Relaxed point defects in WTaZr2C4 (R-3m)

Each is one defect in a periodic cell, named by the atoms that it adds and removes. Nearby atoms may have rearranged, and its site needn't be the most stable one. Unless it was free, the lattice is the bulk crystal's, which may come from another functional.

Cu in place of one Zr atom (C36CuTa9W9Zr17), relaxed in r2SCAN:
72
Lattice="1.6043 0.9262 10.53 -11.2298 -0.9262 -10.53 -17.6468 -10.1884 -21.06" pbc="T T T"
C -24.062 -10.188 -25.057
C -22.457 -9.26 -22.255
W -24.058 -10.122 -21.04
C -20.848 -8.326 -19.868
C -17.643 -8.329 -19.863
C -19.246 -5.555 -19.783
Zr -22.456 -9.262 -18.484
Zr -19.246 -9.259 -18.453
Zr -16.036 -9.259 -18.457
Zr -17.65 -6.477 -18.445
C -19.246 -7.412 -17.043
C -16.039 -7.406 -17.046
Ta -20.846 -8.34 -15.793
Ta -17.646 -8.332 -15.777
Ta -14.442 -8.338 -15.781
Ta -16.029 -5.558 -15.785
C -19.287 -9.24 -14.563
C -15.997 -9.236 -14.565
C -17.644 -6.492 -14.516
C -14.437 -6.482 -14.527
Zr -12.83 -7.408 -13.16
Zr -19.226 -7.444 -13.086
Zr -16.068 -7.444 -13.086
Zr -14.417 -4.589 -13.086
C -17.643 -8.354 -11.694
C -14.434 -8.334 -11.724
C -16.045 -5.554 -11.732
C -12.831 -5.556 -11.725
W -12.826 -3.589 -10.562
W -14.378 -6.511 -10.508
W -11.277 -6.51 -10.513
W -17.652 -6.38 -10.493
C -12.833 -7.409 -9.291
C -14.444 -4.632 -9.335
C -11.218 -4.63 -9.338
C -9.618 -1.854 -9.333
Zr -12.832 -5.554 -7.954
Zr -9.608 -5.548 -7.926
Zr -11.225 -2.776 -7.923
Zr -8.017 -2.786 -7.915
C -11.227 -6.482 -6.515
C -12.834 -3.703 -6.52
C -9.625 -3.7 -6.513
C -6.407 -3.699 -6.514
C -8.016 -0.925 -6.517
Ta -11.229 -4.621 -5.263
Ta -6.41 -1.841 -5.255
Ta -8.028 -4.635 -5.239
Ta -9.622 -1.854 -5.247
C -9.618 -5.553 -3.992
C -11.229 -2.821 -4.034
C -8.028 -2.772 -3.986
C -4.801 -2.771 -3.988
Zr -9.643 -3.666 -2.556
Zr -6.414 -3.703 -2.632
Zr -8.064 -0.932 -2.556
Zr -4.766 -0.929 -2.557
C -8.012 -4.626 -1.205
C -6.415 -1.855 -1.202
C -9.64 -1.84 -1.164
C -3.192 -1.843 -1.158
W -7.934 -2.834 0.038
W -4.902 -2.83 0.041
W -3.104 -0.051 -0.031
W -0.087 -0.049 -0.021
C -4.816 -0.931 1.195
C -1.599 -0.923 1.236
Zr -3.208 -1.853 2.597
C -3.207 -0.001 4.01
C 0.004 0.002 4.004
Ta -1.603 -0.925 5.288
Cu 0.01 0.006 7.295

Cu in place of one Ta atom (C36CuTa8W9Zr18), relaxed in r2SCAN:
72
Lattice="1.6043 0.9262 10.53 -11.2298 -0.9262 -10.53 -17.6468 -10.1884 -21.06" pbc="T T T"
Zr -27.263 -10.185 -28.985
Ta -25.66 -9.262 -26.353
C -24.063 -10.193 -25.075
C -25.671 -9.265 -22.289
C -22.464 -9.267 -22.223
W -19.343 -7.458 -21.042
C -20.842 -8.333 -19.854
C -17.654 -8.349 -19.856
Zr -22.471 -9.257 -18.549
Zr -17.644 -6.484 -18.5
Zr -19.255 -9.282 -18.39
Zr -20.858 -6.486 -18.406
C -16.037 -7.415 -17.061
C -19.251 -7.417 -17.048
Ta -20.849 -8.376 -15.795
Ta -17.662 -8.349 -15.796
Ta -19.252 -5.561 -15.773
Ta -16.028 -5.52 -15.787
C -16.044 -9.263 -14.536
C -19.253 -9.185 -14.5
C -17.652 -6.484 -14.536
C -14.442 -6.479 -14.538
Zr -12.835 -7.41 -13.154
Zr -14.447 -4.614 -13.175
Zr -19.257 -7.405 -13.097
Zr -16.042 -7.406 -13.138
Zr -17.663 -4.643 -13.091
C -17.643 -8.342 -11.742
C -16.039 -5.558 -11.698
C -12.843 -5.556 -11.75
W -14.363 -6.528 -10.554
W -16.049 -9.173 -10.532
W -11.225 -6.387 -10.538
W -12.925 -3.732 -10.528
C -12.854 -7.406 -9.34
C -14.436 -4.618 -9.328
C -11.227 -4.637 -9.325
C -8.031 -4.628 -9.324
C -9.615 -1.85 -9.327
Zr -12.833 -5.573 -7.941
Zr -11.237 -2.777 -7.944
Zr -8.018 -2.78 -7.897
Zr -14.419 -2.769 -7.847
C -12.842 -3.791 -6.553
C -11.237 -6.486 -6.53
C -9.627 -3.703 -6.522
C -6.417 -3.704 -6.52
C -8.022 -0.924 -6.531
Ta -11.261 -4.59 -5.273
Ta -9.653 -1.86 -5.263
Ta -6.375 -1.853 -5.264
C -9.623 -5.553 -3.999
C -11.167 -2.815 -3.978
C -8.026 -2.785 -3.997
C -4.898 -2.827 -3.975
Zr -9.62 -3.708 -2.573
Zr -11.241 -0.933 -2.624
Zr -8.024 -0.929 -2.611
Zr -4.803 -0.938 -2.644
C -8.026 -4.633 -1.215
C -6.417 -1.852 -1.214
C -3.21 -1.853 -1.233
C -9.626 -1.846 -1.163
W -7.959 -2.835 0.013
W -4.785 -2.68 -0.005
W -3.121 -0.075 0
W -6.495 -0.042 -0.026
C -4.807 -0.945 1.201
C -1.611 -0.925 1.212
C -3.283 0.036 3.978
C 0.076 0.048 3.96
Cu -1.251 -0.716 5.357

Cu in place of one W atom (C36CuTa9W8Zr18), relaxed in r2SCAN:
72
Lattice="1.6043 0.9262 10.53 -11.2298 -0.9262 -10.53 -17.6468 -10.1884 -21.06" pbc="T T T"
C -24.065 -10.189 -25.063
C -22.458 -9.25 -22.278
W -24.065 -10.186 -21.066
W -20.831 -10.186 -21.055
W -19.238 -7.422 -21.055
C -20.861 -8.334 -19.863
C -17.646 -8.282 -19.878
Zr -22.456 -9.266 -18.469
Zr -19.236 -9.268 -18.5
Zr -16.05 -9.266 -18.505
Zr -17.644 -6.462 -18.425
C -19.249 -7.414 -17.06
C -16.039 -7.413 -17.056
Ta -20.845 -8.34 -15.814
Ta -17.636 -8.349 -15.794
Ta -14.452 -8.344 -15.792
Ta -16.038 -5.564 -15.774
C -19.244 -9.264 -14.532
C -16.04 -9.261 -14.521
C -17.639 -6.484 -14.526
C -14.439 -6.485 -14.533
Zr -19.267 -7.399 -13.159
Zr -12.815 -7.399 -13.174
Zr -16.042 -7.421 -13.086
Zr -14.43 -4.632 -13.117
C -17.688 -8.312 -11.708
C -14.382 -8.303 -11.713
C -12.823 -5.562 -11.748
C -16.037 -5.548 -11.726
W -11.238 -6.488 -10.572
Cu -15.994 -9.235 -10.53
W -14.437 -6.486 -10.536
W -12.82 -3.685 -10.525
W -9.629 -3.688 -10.525
C -12.825 -7.405 -9.331
C -14.444 -4.624 -9.311
C -11.231 -4.637 -9.333
C -8.009 -4.624 -9.309
C -9.578 -1.879 -9.348
Zr -9.616 -5.552 -7.958
Zr -11.227 -2.763 -7.97
Zr -12.836 -5.552 -7.939
Zr -8.002 -2.787 -7.895
C -11.227 -6.482 -6.532
C -12.828 -3.701 -6.526
C -9.628 -3.701 -6.53
C -6.412 -3.702 -6.504
C -8.022 -0.922 -6.526
Ta -11.228 -4.62 -5.284
Ta -8.018 -4.629 -5.262
Ta -9.632 -1.837 -5.264
Ta -6.421 -1.845 -5.244
C -9.625 -5.557 -4.024
C -11.228 -2.772 -4.002
C -8.018 -2.772 -3.996
C -4.811 -2.778 -3.996
Zr -9.624 -3.724 -2.629
Zr -6.42 -3.707 -2.571
Zr -8.031 -0.921 -2.556
Zr -4.809 -0.919 -2.587
C -8.029 -4.635 -1.214
C -9.626 -1.901 -1.178
C -6.406 -1.852 -1.196
C -3.212 -1.854 -1.192
W -4.819 -2.782 0.045
C -1.65 -0.953 1.181
C -4.809 -0.935 1.219
Zr -3.225 -1.862 2.64
C -3.202 0.003 4.004
C 0.004 0.002 3.994
Ta -1.587 -0.916 5.265
Zr 0.015 0.009 7.973

Cu in place of one C atom (C35CuTa9W9Zr18), relaxed in r2SCAN:
72
Lattice="1.6043 0.9262 10.53 -11.2298 -0.9262 -10.53 -17.6468 -10.1884 -21.06" pbc="T T T"
C -24.067 -10.19 -25.068
C -22.496 -9.241 -22.296
W -21.07 -10.066 -21.135
W -19.258 -7.432 -21.07
C -20.864 -8.337 -19.845
C -17.638 -8.339 -19.846
Zr -22.461 -9.263 -18.465
Zr -16.048 -9.265 -18.455
Zr -17.644 -6.486 -18.476
Zr -19.25 -9.177 -18.363
C -16.037 -7.414 -17.052
C -19.251 -7.396 -17.044
Ta -17.636 -8.359 -15.778
Ta -20.868 -8.345 -15.792
Ta -14.434 -8.334 -15.807
Ta -16.035 -5.56 -15.786
C -19.246 -9.266 -14.526
C -16.045 -9.264 -14.526
C -17.648 -6.479 -14.534
C -14.441 -6.486 -14.538
Zr -19.237 -7.404 -13.158
Zr -16.053 -7.404 -13.162
Zr -14.448 -4.62 -13.158
Zr -12.833 -7.409 -13.122
C -14.403 -8.316 -11.766
C -12.834 -5.599 -11.766
C -17.645 -8.331 -11.705
C -16.04 -5.558 -11.739
W -15.831 -9.14 -10.609
W -12.835 -3.952 -10.605
W -14.519 -6.437 -10.517
W -11.139 -6.431 -10.529
W -9.649 -3.7 -10.54
C -12.839 -7.412 -9.366
C -14.432 -4.637 -9.312
C -11.236 -4.638 -9.315
C -8.021 -4.631 -9.347
C -9.623 -1.843 -9.316
Zr -12.836 -5.557 -7.935
Zr -9.632 -5.561 -7.942
Zr -8.022 -2.775 -7.946
Zr -11.155 -2.82 -7.833
C -11.235 -6.486 -6.517
C -12.833 -3.717 -6.512
C -9.614 -3.712 -6.514
C -6.428 -3.711 -6.511
C -8.022 -0.92 -6.522
Ta -11.244 -4.637 -5.262
Ta -8.017 -4.629 -5.271
Ta -6.416 -1.845 -5.256
Ta -9.64 -1.832 -5.248
C -9.621 -5.555 -4.009
C -11.231 -2.772 -3.996
C -8.018 -2.782 -4.004
C -4.816 -2.78 -4.003
Zr -9.614 -3.695 -2.628
Zr -6.418 -3.706 -2.566
Zr -8.021 -0.938 -2.632
Zr -4.808 -0.94 -2.628
C -8.023 -4.632 -1.219
C -9.62 -1.853 -1.175
C -6.416 -1.85 -1.209
C -3.212 -1.855 -1.176
W -4.782 -2.761 -0.006
W -6.417 -0.094 0.013
Cu -1.603 -0.926 1.092
C -4.815 -0.918 1.218
Zr -3.284 -1.896 2.694
C -3.218 0.007 4.018
C 0.01 0.006 4.021
Ta -1.593 -0.92 5.263
Zr -0.001 0 8.04
